Relaxed point defects in Sr11Pb4Ti10O35 (P1)

Each is one defect in a periodic cell, named by the atoms that it adds and removes. Nearby atoms may have rearranged, and its site needn't be the most stable one. Unless it was free, the lattice is the bulk crystal's, which may come from another functional.

Pb in place of one O atom (O69Pb9Sr22Ti20, charge +2), loosely relaxed in r2SCAN:
120
Lattice="-4.2853 4.3916 -10.2156 4.4636 -4.3246 -10.2675 -8.7839 -8.7511 0.0998" pbc="T T T"
O -5.967 -5.127 -18.622
O -2.433 -3.406 -18.534
O -1.569 -0.772 -18.475
O -6.845 -7.797 -18.435
Ti -8.635 -8.652 -18.343
Sr -4.18 -4.224 -16.828
Sr -7.741 -6.028 -16.652
Sr -0.731 -2.563 -16.672
O -5.168 -6.593 -16.553
O -3.311 -1.695 -16.532
O -8.598 -8.642 -16.427
Pb -4.568 -8.268 -14.507
O -2.583 0.762 -14.186
O -6.381 -9.755 -14.075
O -2.282 -7.628 -14.129
O -7.786 -6.036 -14.107
Pb -5.412 -5.696 -14.098
Pb -1.539 -5.306 -14.053
Pb 1.993 -3.394 -14.09
O -0.866 -2.335 -14.141
Pb -3.241 -1.599 -14.073
Pb -7.035 -3.095 -14.005
Sr -8.648 -8.664 -13.9
Pb -10.196 -5.199 -13.903
O -4.326 -8.701 -12.27
O -9.593 -6.915 -12.152
Ti 0.979 -6.067 -12.216
O -3.467 -5.962 -12.199
O 0.034 -4.296 -12.169
O -2.612 -3.353 -12.182
O -5.252 -2.617 -12.152
Ti -0.759 -2.572 -12.232
Ti -5.994 -0.789 -12.159
Ti -2.5 0.917 -12.17
O -3.44 2.648 -12.215
O -5.245 -11.356 -12.097
Ti -6.097 -9.591 -12.069
Ti -2.522 -7.781 -12.119
O -8.712 -4.324 -12.128
O -7.846 -1.69 -12.071
O -1.656 -0.776 -12.078
O -4.304 0.033 -12.117
O -7.02 -7.848 -12.006
O -0.809 -6.915 -11.999
Ti -7.771 -6.093 -12.02
Ti -9.532 -2.575 -12.018
O 0.917 -1.689 -12.019
O -6.061 -5.203 -11.915
Ti -4.224 -4.229 -11.866
Sr -3.435 -10.431 -10.19
O -5.93 -9.575 -10.195
O -2.705 -7.726 -10.24
Sr -5.183 -6.97 -10.177
O 1.004 -5.981 -10.224
Sr -1.606 -5.2 -10.186
Sr 1.827 -3.439 -10.249
O -0.9 -2.632 -10.186
Sr -3.372 -1.64 -10.173
O -6.031 -0.868 -10.192
Sr -8.64 0.043 -10.165
Sr 0.074 0.046 -10.211
O -2.538 0.981 -10.23
Sr -5.164 1.792 -10.191
O -4.299 4.369 -10.223
O -7.935 -6.016 -10.141
Sr -10.45 -5.213 -10.112
O -4.188 -4.24 -10.093
Sr -6.936 -3.425 -10.138
O -9.536 -2.67 -10.135
O 0.982 -1.69 -8.373
O -6.922 -7.841 -8.345
O -0.784 -6.922 -8.341
Ti 0.976 -6.041 -8.292
Ti -0.796 -2.585 -8.269
O -1.67 -0.82 -8.281
O -4.279 0.04 -8.274
Ti -2.543 0.908 -8.253
O -3.444 2.659 -8.257
O -5.18 -11.316 -8.226
Ti -6.07 -9.558 -8.187
O -4.291 -8.68 -8.2
Ti -2.554 -7.818 -8.221
O -9.577 -6.949 -8.159
O -3.424 -6.04 -8.197
O -6.055 -5.188 -8.249
O 0.088 -4.31 -8.243
O -5.142 -2.576 -8.195
O -7.783 -1.717 -8.235
Ti -6.021 -0.84 -8.232
Ti -7.802 -6.083 -8.118
Ti -4.266 -4.333 -8.054
O -2.537 -3.445 -8.083
Ti -9.567 -2.591 -8.125
O -8.694 -4.334 -7.995
Sr 1.815 -3.417 -6.481
Sr -8.687 -8.758 -6.405
Sr -5.18 -6.981 -6.43
Sr -10.598 -5.345 -6.428
Sr -1.603 -5.211 -6.411
Sr -6.819 -3.404 -6.447
Sr -3.401 -1.66 -6.389
O -6.056 -9.556 -6.279
O -2.467 -7.791 -6.317
O -7.656 -6.33 -6.266
O -0.679 -2.503 -6.284
O -6.022 -0.817 -6.271
O -2.543 0.919 -6.306
O -4.365 -4.352 -6.178
O -0.103 0.015 -3.988
O -5.314 -6.927 -3.89
O -1.911 -5.242 -3.901
O -3.739 -1.818 -3.883
Pb -7.672 -6.595 -3.804
Pb -0.698 -2.53 -3.848
Sr -4.393 -4.339 -3.677
O -2.674 -3.482 -1.861
O -1.775 -0.886 -1.945
Ti -0.014 -0.011 -1.888
O -7.046 -7.877 -1.83
O -6.154 -5.204 -1.805

Pb in place of one O atom (O69Pb9Sr22Ti20, charge +4), loosely relaxed in r2SCAN:
120
Lattice="-4.2853 4.3916 -10.2156 4.4636 -4.3246 -10.2675 -8.7839 -8.7511 0.0998" pbc="T T T"
O -5.939 -5.168 -18.66
O -2.405 -3.405 -18.584
O -1.551 -0.795 -18.575
Ti -8.598 -8.695 -18.375
O -6.838 -7.795 -18.391
Ti -5.105 -6.899 -18.374
Sr -4.035 -4.24 -16.927
Sr -7.837 -6.105 -16.71
Sr -0.694 -2.557 -16.702
O -3.247 -1.69 -16.559
O -8.621 -8.697 -16.451
O -5.096 -6.679 -16.504
O -6.678 -3.668 -16.487
Pb -5.73 -5.065 -14.516
O -7.666 -6.093 -14.207
O -0.911 -2.471 -14.17
O -2.545 0.727 -14.202
O -6.123 -9.659 -14.114
Pb 2.028 -3.431 -14.115
Pb -3.183 -1.609 -14.084
Pb -1.454 -5.151 -13.993
Sr -8.63 -8.72 -13.921
Pb -4.908 -7.704 -13.927
Pb -7.399 -2.871 -13.881
Pb -10.344 -5.212 -13.837
O -3.51 -6.071 -12.31
O -3.372 2.652 -12.258
O -9.537 -6.95 -12.22
O -0.846 -6.929 -12.156
Ti 1.033 -6.073 -12.198
O -8.729 -4.325 -12.226
O 0.037 -4.319 -12.197
O -2.59 -3.482 -12.175
Ti -0.773 -2.596 -12.176
O 0.919 -1.685 -12.154
O -4.297 0.053 -12.155
Ti -2.479 0.902 -12.19
O -5.246 -11.377 -12.051
O -6.937 -7.838 -12.088
Ti -7.742 -6.09 -12.077
O -6.045 -5.178 -12.105
O -5.189 -2.634 -12.128
Ti -5.951 -0.811 -12.143
O -1.673 -0.832 -12.125
Ti -6.109 -9.675 -12.016
O -4.329 -8.759 -12.031
Ti -2.519 -7.768 -12.042
O -7.858 -1.711 -12.001
Ti -4.255 -4.326 -11.88
Ti -9.626 -2.559 -11.927
O -2.494 0.952 -10.263
O -6.087 -9.604 -10.16
O -2.639 -7.632 -10.185
O -7.831 -6.007 -10.2
O 0.901 -6.022 -10.248
Sr 1.831 -3.473 -10.22
O -0.833 -2.611 -10.225
Sr -3.36 -1.679 -10.18
O -6.001 -0.847 -10.22
Sr -8.603 0.067 -10.166
Sr -5.125 1.779 -10.196
Sr -3.481 -10.449 -10.137
Sr -8.695 -8.716 -10.103
Sr -5.199 -7.002 -10.125
Sr -10.437 -5.248 -10.094
Sr -1.594 -5.191 -10.143
O -12.985 -4.383 -10.144
O -4.214 -4.435 -10.114
Sr -6.934 -3.44 -10.128
O -9.573 -2.765 -10.127
O -6.932 -7.823 -8.26
O -0.776 -6.938 -8.261
Ti 1 -6.045 -8.294
O 0.109 -4.311 -8.255
O -5.136 -2.598 -8.268
O -7.776 -1.718 -8.278
O 0.963 -1.696 -8.311
Ti -5.974 -0.866 -8.252
O -1.648 -0.83 -8.29
O -4.242 0.032 -8.287
O -3.396 2.648 -8.259
O -5.198 -11.338 -8.246
Ti -6.101 -9.59 -8.154
O -4.296 -8.702 -8.239
Ti -2.539 -7.842 -8.164
O -9.542 -6.946 -8.208
O -6.036 -5.204 -8.201
O -2.531 -3.473 -8.167
Ti -0.791 -2.586 -8.226
Ti -2.51 0.903 -8.241
Ti -7.804 -6.066 -8.13
O -8.673 -4.326 -8.074
O -3.405 -6.086 -8
Ti -4.272 -4.346 -8.015
Sr 1.849 -3.458 -6.477
Sr -8.692 -8.727 -6.359
Sr -5.245 -7 -6.434
Sr -10.474 -5.288 -6.384
Sr -1.571 -5.202 -6.381
Sr -6.906 -3.409 -6.388
Sr -3.394 -1.678 -6.397
O -6.052 -9.563 -6.267
O -0.726 -2.544 -6.293
O -6.004 -0.811 -6.321
O -2.475 0.92 -6.313
O -7.757 -6.155 -6.23
O -4.368 -4.219 -6.169
O -0.17 -0.06 -3.953
O -5.306 -6.737 -3.926
O -2.018 -5.231 -3.881
O -7.039 -3.743 -3.865
O -3.654 -1.738 -3.895
Pb -7.659 -6.169 -3.779
Pb -0.741 -2.526 -3.837
Sr -4.432 -4.238 -3.678
O -7.037 -7.87 -1.935
O -2.673 -3.486 -1.862
O -1.751 -0.899 -1.87
Ti 0.01 0.001 -1.936
O -6.16 -5.225 -1.673

Pb in place of one O atom (O69Pb9Sr22Ti20, charge -2), loosely relaxed in r2SCAN:
120
Lattice="-4.2853 4.3916 -10.2156 4.4636 -4.3246 -10.2675 -8.7839 -8.7511 0.0998" pbc="T T T"
O -2.373 -3.365 -18.627
O -1.567 -0.748 -18.598
Ti -8.582 -8.671 -18.386
O -6.858 -7.825 -18.408
O -5.996 -5.206 -18.383
Sr -4.061 -4.29 -17.194
Sr -0.697 -2.555 -16.728
O -5.024 -7.135 -16.569
Sr -7.697 -6.03 -16.594
O -3.184 -1.615 -16.596
O 0.141 0.045 -16.525
Pb -4.449 -4.387 -14.408
Pb -5.062 -7.154 -14.177
Pb -1.589 -5.097 -14.234
Pb -3.284 -1.685 -14.215
O -2.308 1.074 -14.173
O -6.265 -9.788 -14.086
O -2.629 -7.846 -14.117
O -8.007 -6.183 -14.079
Pb 1.978 -3.402 -14.108
Pb -7.064 -3.309 -14.147
O -0.97 -2.563 -14.144
O -6.219 -0.937 -14.114
Pb -10.295 -5.347 -13.983
Sr 0.118 0.027 -13.992
O -0.801 -6.972 -12.175
O 0.084 -4.325 -12.159
Ti -0.753 -2.609 -12.171
Ti -5.959 -0.891 -12.196
O -4.315 0.091 -12.165
Ti -2.481 0.91 -12.231
Ti -6.057 -9.597 -12.148
O -6.995 -7.886 -12.093
Ti -2.525 -7.794 -12.142
Ti -7.73 -6.088 -12.134
Ti -9.557 -2.598 -12.131
O 0.89 -1.693 -12.147
O -1.675 -0.823 -12.119
O -3.39 2.681 -12.14
O -5.277 -11.364 -12.032
O -4.35 -8.734 -12.04
O -6.122 -5.252 -11.989
O -8.77 -4.354 -12.035
O -5.162 -2.552 -11.982
O -7.857 -1.717 -12.023
O -9.579 -6.991 -11.942
O -3.422 -6.094 -11.84
Ti -4.181 -4.346 -11.814
O -2.537 -3.474 -11.829
Sr 1.861 -3.44 -10.282
Sr -5.137 1.769 -10.252
Sr -3.432 -10.442 -10.2
O -2.494 -7.885 -10.161
Sr -5.22 -6.994 -10.173
O 0.88 -6.033 -10.239
Sr -10.427 -5.25 -10.169
Sr -1.561 -5.247 -10.184
Sr -6.963 -3.464 -10.21
O -9.679 -2.603 -10.155
O -0.721 -2.545 -10.167
Sr -3.363 -1.644 -10.215
O -5.98 -0.848 -10.168
O -2.589 0.904 -10.196
O -6.159 -9.61 -10.136
Sr -8.676 -8.709 -10.146
O -7.777 -6.155 -10.1
O -13.012 -4.347 -10.108
O -4.589 -4.313 -9.994
O -4.333 -8.701 -8.309
O -3.439 -6.056 -8.296
Ti 1.017 -6.023 -8.334
O -8.69 -4.379 -8.294
O -7.782 -1.779 -8.324
Ti -5.943 -0.875 -8.294
Ti -2.507 0.917 -8.269
O -5.165 -11.32 -8.198
Ti -6.065 -9.593 -8.19
Ti -2.589 -7.818 -8.242
O -9.583 -6.972 -8.182
O -0.814 -6.907 -8.241
Ti -7.795 -6.088 -8.188
O 0.082 -4.31 -8.249
O -2.55 -3.463 -8.242
Ti -9.567 -2.65 -8.214
Ti -0.778 -2.585 -8.246
O 0.978 -1.717 -8.18
O -1.646 -0.833 -8.248
O -4.249 0.005 -8.233
O -3.43 2.641 -8.229
O -6.952 -7.858 -8.135
Ti -4.287 -4.351 -8.101
O -5.155 -2.582 -8.106
O -6.087 -5.231 -8.033
Sr 1.862 -3.454 -6.474
Sr -8.704 -8.703 -6.351
Sr -5.232 -6.983 -6.38
Sr -10.436 -5.271 -6.351
Sr -1.651 -5.235 -6.419
Sr -6.964 -3.447 -6.408
Sr -3.377 -1.704 -6.413
O -2.777 -7.722 -6.331
O -0.816 -2.578 -6.262
O -6.045 -0.747 -6.327
O -2.508 0.905 -6.277
O -5.953 -9.589 -6.216
O -7.912 -6.106 -6.185
O -4.261 -4.35 -6.165
O -5.462 -6.762 -3.873
O -3.317 -1.924 -3.906
O -0.211 -0.04 -3.941
Pb -7.767 -6.086 -3.754
Pb -0.87 -2.516 -3.829
Sr -4.358 -4.362 -3.688
Ti -3.452 -1.771 -1.99
O -7.101 -7.803 -1.885
Ti -8.743 -8.745 -1.849
O -6.155 -5.208 -1.823
O -2.682 -3.524 -1.811
O -1.752 -0.92 -1.819
Sr -4.357 -4.372 -0.046

Pb in place of one O atom (O69Pb9Sr22Ti20, charge +3, atomic moments summing to 0.6 μB), loosely relaxed in r2SCAN:
120
Lattice="-4.2853 4.3916 -10.2156 4.4636 -4.3246 -10.2675 -8.7839 -8.7511 0.0998" pbc="T T T"
O -5.96 -5.131 -18.633
O -2.431 -3.413 -18.552
O -1.561 -0.781 -18.495
O -6.847 -7.789 -18.441
Ti -5.108 -6.908 -18.378
Ti -8.633 -8.661 -18.348
Sr -4.16 -4.229 -16.841
Sr -7.777 -6.037 -16.68
Sr -0.724 -2.556 -16.673
O -5.193 -6.609 -16.537
O -3.297 -1.706 -16.543
O -8.597 -8.644 -16.438
Pb -4.562 -8.206 -14.417
Pb -5.563 -5.599 -14.182
O -2.59 0.756 -14.189
O -6.346 -9.742 -14.088
O -2.293 -7.656 -14.137
O -7.745 -6.109 -14.135
Pb 2 -3.378 -14.092
O -0.863 -2.345 -14.141
Pb -3.223 -1.593 -14.067
Pb -1.542 -5.317 -14.047
Pb -7.129 -3.024 -13.978
Sr -8.647 -8.673 -13.906
Pb -10.239 -5.195 -13.886
O -4.342 -8.653 -12.234
O -9.593 -6.904 -12.159
Ti 0.987 -6.068 -12.216
O -3.442 -5.965 -12.21
O -8.682 -4.32 -12.169
O 0.02 -4.31 -12.173
O -2.619 -3.355 -12.181
O -5.258 -2.651 -12.19
Ti -0.763 -2.585 -12.232
Ti -2.494 0.912 -12.162
O -3.448 2.644 -12.235
O -5.206 -11.328 -12.094
Ti -6.11 -9.597 -12.055
Ti -2.513 -7.769 -12.088
O -7.853 -1.685 -12.078
Ti -5.984 -0.798 -12.146
O -1.643 -0.776 -12.085
O -4.295 0.012 -12.135
O -7.027 -7.853 -12.01
O -0.798 -6.937 -12.004
Ti -7.783 -6.098 -11.999
Ti -9.546 -2.574 -11.979
O 0.932 -1.708 -12.037
O -6.044 -5.227 -11.947
Ti -4.224 -4.258 -11.856
Sr -3.453 -10.433 -10.176
O -5.955 -9.57 -10.188
O -2.692 -7.719 -10.234
Sr -5.184 -6.981 -10.166
O 1.007 -5.981 -10.234
Sr -1.595 -5.198 -10.175
Sr 1.824 -3.444 -10.242
O -0.888 -2.626 -10.188
Sr -3.364 -1.65 -10.167
O -6.024 -0.891 -10.206
Sr 0.072 0.032 -10.201
Sr -8.626 0.051 -10.157
O -2.54 0.979 -10.237
Sr -5.16 1.79 -10.188
O -4.281 4.372 -10.239
O -7.924 -6.006 -10.144
Sr -10.462 -5.221 -10.093
O -4.195 -4.256 -10.096
Sr -6.926 -3.431 -10.128
O -9.53 -2.692 -10.137
O 0.976 -1.688 -8.363
O -6.93 -7.83 -8.315
O -0.779 -6.924 -8.335
Ti 0.98 -6.042 -8.292
Ti -0.796 -2.586 -8.263
O -1.67 -0.819 -8.28
O -4.279 0.041 -8.278
O -3.431 2.662 -8.262
O -5.189 -11.32 -8.236
Ti -6.082 -9.563 -8.178
O -4.293 -8.685 -8.212
Ti -2.552 -7.823 -8.205
O -9.574 -6.947 -8.167
O -3.422 -6.047 -8.178
O -6.058 -5.188 -8.241
O 0.095 -4.31 -8.247
O -5.141 -2.578 -8.198
O -7.788 -1.719 -8.233
Ti -6.011 -0.842 -8.224
Ti -2.539 0.909 -8.241
Ti -7.808 -6.078 -8.103
O -2.535 -3.45 -8.095
O -8.698 -4.328 -7.995
Ti -4.262 -4.335 -8.043
Sr 1.817 -3.428 -6.481
Sr -8.688 -8.748 -6.396
Sr -5.195 -6.986 -6.443
Sr -10.588 -5.33 -6.421
Sr -1.597 -5.212 -6.41
Sr -6.819 -3.402 -6.444
Sr -3.394 -1.668 -6.384
O -6.058 -9.564 -6.277
O -2.45 -7.817 -6.313
O -0.683 -2.507 -6.283
O -6.026 -0.813 -6.281
O -2.539 0.921 -6.307
O -7.69 -6.273 -6.241
O -4.364 -4.346 -6.176
O -0.049 0.083 -3.992
O -5.299 -6.928 -3.921
O -1.939 -5.242 -3.905
O -3.747 -1.815 -3.881
Pb -7.654 -6.559 -3.774
Pb -0.698 -2.569 -3.842
Sr -4.4 -4.32 -3.673
O -1.772 -0.86 -1.966
O -7.019 -7.893 -1.86
O -2.645 -3.476 -1.862
Ti -0.016 -0.012 -1.898
O -6.171 -5.225 -1.794

Pb in place of one O atom (O69Pb9Sr22Ti20, charge +5, atomic moments summing to 0.9 μB), loosely relaxed in r2SCAN:
120
Lattice="-4.2853 4.3916 -10.2156 4.4636 -4.3246 -10.2675 -8.7839 -8.7511 0.0998" pbc="T T T"
O -5.942 -5.17 -18.578
O -2.412 -3.412 -18.566
O -1.553 -0.801 -18.585
Ti -8.603 -8.7 -18.372
O -6.838 -7.799 -18.395
Ti -5.103 -6.911 -18.36
Sr -4.042 -4.237 -16.875
Sr -7.854 -6.114 -16.732
Sr -0.686 -2.553 -16.693
O -3.238 -1.679 -16.554
O -8.63 -8.694 -16.458
O -5.098 -6.749 -16.461
O -6.74 -3.639 -16.445
Pb -5.851 -5.114 -14.488
O -7.756 -6.125 -14.217
O -0.922 -2.482 -14.171
O -2.54 0.725 -14.198
O -6.047 -9.583 -14.138
Pb 2.029 -3.463 -14.121
Pb -3.187 -1.602 -14.08
Pb -1.454 -5.127 -13.98
Sr -8.622 -8.709 -13.931
Pb -4.838 -7.68 -13.924
Pb -10.304 -5.227 -13.856
Pb -7.351 -2.823 -13.878
O -3.527 -6.09 -12.324
O -8.695 -4.31 -12.253
O -3.382 2.649 -12.259
O -9.542 -6.947 -12.197
O -0.856 -6.913 -12.193
Ti 1.037 -6.062 -12.189
O 0.05 -4.309 -12.197
O -2.584 -3.499 -12.169
Ti -0.77 -2.585 -12.184
O 0.932 -1.669 -12.189
O -4.302 0.045 -12.157
Ti -2.481 0.903 -12.18
O -5.231 -11.362 -12.076
O -6.919 -7.825 -12.107
Ti -7.745 -6.103 -12.058
O -6.05 -5.181 -12.12
O -5.195 -2.638 -12.136
Ti -5.957 -0.795 -12.095
O -1.675 -0.833 -12.129
Ti -6.101 -9.671 -12.014
O -4.314 -8.745 -12.044
Ti -2.507 -7.772 -12.015
O -7.847 -1.712 -12.003
Ti -4.26 -4.32 -11.882
Ti -9.614 -2.565 -11.928
O -2.509 0.95 -10.26
O -6.082 -9.598 -10.173
O -2.602 -7.649 -10.18
O -7.833 -6.007 -10.2
O 0.886 -6.046 -10.248
O -12.98 -4.374 -10.152
Sr 1.831 -3.475 -10.221
O -0.818 -2.601 -10.236
Sr -3.356 -1.679 -10.174
O -6.007 -0.844 -10.215
Sr 0.082 0.03 -10.202
Sr -5.123 1.784 -10.184
Sr -3.474 -10.455 -10.134
Sr -5.195 -6.997 -10.121
Sr -10.441 -5.25 -10.084
Sr -1.589 -5.18 -10.139
O -4.226 -4.439 -10.124
Sr -6.93 -3.442 -10.117
O -9.582 -2.739 -10.126
Sr -8.605 0.065 -10.144
O -5.202 -11.338 -8.258
O -4.294 -8.7 -8.255
O -6.934 -7.824 -8.267
Ti 0.997 -6.049 -8.283
O 0.106 -4.315 -8.265
O -5.142 -2.596 -8.272
O -7.785 -1.715 -8.255
O 0.964 -1.695 -8.318
O -1.649 -0.832 -8.293
O -4.249 0.029 -8.281
O -3.398 2.648 -8.261
Ti -6.104 -9.59 -8.157
O -9.546 -6.949 -8.209
O -0.782 -6.945 -8.228
O -6.037 -5.208 -8.198
O -2.532 -3.472 -8.19
Ti -0.788 -2.585 -8.232
Ti -5.977 -0.859 -8.215
Ti -2.512 0.901 -8.237
Ti -2.544 -7.832 -8.142
Ti -7.804 -6.077 -8.12
O -8.676 -4.328 -8.089
O -3.404 -6.085 -8.017
Ti -4.277 -4.339 -8.021
Sr 1.84 -3.459 -6.479
Sr -8.693 -8.728 -6.358
Sr -5.237 -7.006 -6.441
Sr -10.467 -5.282 -6.387
Sr -1.572 -5.187 -6.39
Sr -6.906 -3.421 -6.407
Sr -3.384 -1.68 -6.405
O -6.047 -9.567 -6.276
O -0.728 -2.549 -6.301
O -6.004 -0.816 -6.308
O -2.481 0.912 -6.309
O -7.763 -6.158 -6.225
O -4.359 -4.215 -6.178
O -0.207 -0.075 -3.959
O -5.244 -6.744 -3.943
O -2.046 -5.256 -3.9
O -7.093 -3.756 -3.9
O -3.626 -1.69 -3.898
Pb -7.661 -6.207 -3.781
Pb -0.726 -2.526 -3.842
Sr -4.43 -4.22 -3.691
O -7.021 -7.876 -1.944
O -2.679 -3.488 -1.879
O -1.754 -0.892 -1.858
Ti 0.02 -0.004 -1.932
O -6.147 -5.222 -1.716

Pb in place of one O atom (O69Pb9Sr22Ti20, charge -1, atomic moments summing to 0.7 μB), loosely relaxed in r2SCAN:
120
Lattice="-4.2853 4.3916 -10.2156 4.4636 -4.3246 -10.2675 -8.7839 -8.7511 0.0998" pbc="T T T"
O -2.374 -3.381 -18.67
O -1.563 -0.756 -18.574
Ti -8.574 -8.667 -18.376
O -6.855 -7.805 -18.411
O -5.973 -5.184 -18.345
Sr -4.009 -4.238 -17.148
Sr -0.69 -2.552 -16.729
O -5.009 -7.14 -16.563
Sr -7.691 -6.026 -16.578
O -3.195 -1.693 -16.589
O -8.633 -8.69 -16.424
Pb -4.596 -4.465 -14.429
Pb -5.046 -7.313 -14.161
Pb -1.632 -5.101 -14.203
O -0.972 -2.557 -14.152
Pb -3.297 -1.753 -14.197
O -2.323 1.048 -14.172
O -6.285 -9.812 -14.085
O -2.621 -7.845 -14.119
O -8.014 -6.167 -14.07
Pb 1.985 -3.4 -14.122
Pb -7.157 -3.228 -14.132
Pb -10.313 -5.335 -13.965
Sr 0.118 0.018 -13.992
O -0.807 -6.966 -12.153
Ti -7.727 -6.09 -12.154
O 0.086 -4.327 -12.173
Ti -0.755 -2.617 -12.178
Ti -5.969 -0.874 -12.208
O -4.316 0.079 -12.166
Ti -2.477 0.9 -12.24
O -3.386 2.679 -12.152
Ti -6.062 -9.617 -12.124
O -4.35 -8.74 -12.056
O -6.972 -7.868 -12.119
Ti -2.53 -7.789 -12.129
Ti -9.573 -2.59 -12.085
O -5.173 -2.587 -12.082
O 0.884 -1.688 -12.123
O -1.675 -0.824 -12.11
O -5.282 -11.368 -12.023
O -9.569 -6.988 -11.954
O -6.09 -5.216 -11.989
O -8.762 -4.345 -12.037
O -7.856 -1.715 -12.028
O -3.449 -6.081 -11.871
O -2.557 -3.475 -11.937
Ti -4.228 -4.33 -11.793
Sr 1.858 -3.445 -10.273
Sr -5.128 1.769 -10.251
Sr -3.439 -10.441 -10.184
O -2.519 -7.893 -10.166
Sr -5.217 -7.016 -10.168
O 0.883 -6.004 -10.235
Sr -10.425 -5.249 -10.167
Sr -1.577 -5.23 -10.183
Sr -6.963 -3.457 -10.198
O -0.769 -2.601 -10.173
Sr -3.352 -1.653 -10.22
O -5.943 -0.924 -10.171
O -2.59 0.916 -10.201
O -6.143 -9.594 -10.145
Sr -8.674 -8.709 -10.148
O -7.769 -6.155 -10.124
O -13.019 -4.362 -10.106
O -9.675 -2.573 -10.15
O -4.466 -4.206 -10.014
O -4.325 -8.708 -8.287
O -0.811 -6.914 -8.258
O -3.439 -6.043 -8.326
Ti 1.022 -6.017 -8.344
O -8.682 -4.366 -8.315
O -7.781 -1.759 -8.302
Ti -5.942 -0.877 -8.292
O -1.638 -0.831 -8.272
Ti -2.504 0.917 -8.281
O -5.168 -11.321 -8.207
Ti -6.058 -9.593 -8.176
O -6.947 -7.854 -8.151
Ti -2.578 -7.812 -8.226
O -9.571 -6.964 -8.196
Ti -7.796 -6.083 -8.211
O 0.09 -4.315 -8.216
O -2.546 -3.462 -8.178
Ti -9.561 -2.63 -8.184
Ti -0.776 -2.582 -8.237
O 0.977 -1.72 -8.221
O -4.246 0.007 -8.23
O -3.417 2.647 -8.225
O -6.063 -5.213 -8.114
O -5.153 -2.585 -8.056
Ti -4.277 -4.349 -8.045
Sr 1.865 -3.453 -6.472
Sr -8.697 -8.702 -6.359
Sr -5.251 -6.977 -6.399
Sr -10.431 -5.283 -6.361
Sr -1.631 -5.238 -6.412
Sr -6.966 -3.458 -6.409
Sr -3.367 -1.678 -6.401
O -2.775 -7.673 -6.333
O -0.788 -2.54 -6.261
O -6.056 -0.712 -6.306
O -2.484 0.902 -6.287
O -5.98 -9.598 -6.221
O -7.862 -6.075 -6.217
O -4.275 -4.399 -6.153
O -5.459 -6.777 -3.879
O -1.956 -5.299 -3.9
O -3.345 -1.943 -3.897
O -0.2 -0.027 -3.941
Pb -7.745 -6.117 -3.753
Pb -0.858 -2.51 -3.83
Sr -4.383 -4.347 -3.672
Ti -3.457 -1.766 -1.994
O -7.1 -7.805 -1.87
Ti -8.749 -8.755 -1.841
O -6.158 -5.206 -1.836
O -2.678 -3.533 -1.781
O -1.749 -0.93 -1.831
Sr -4.365 -4.364 -0.029
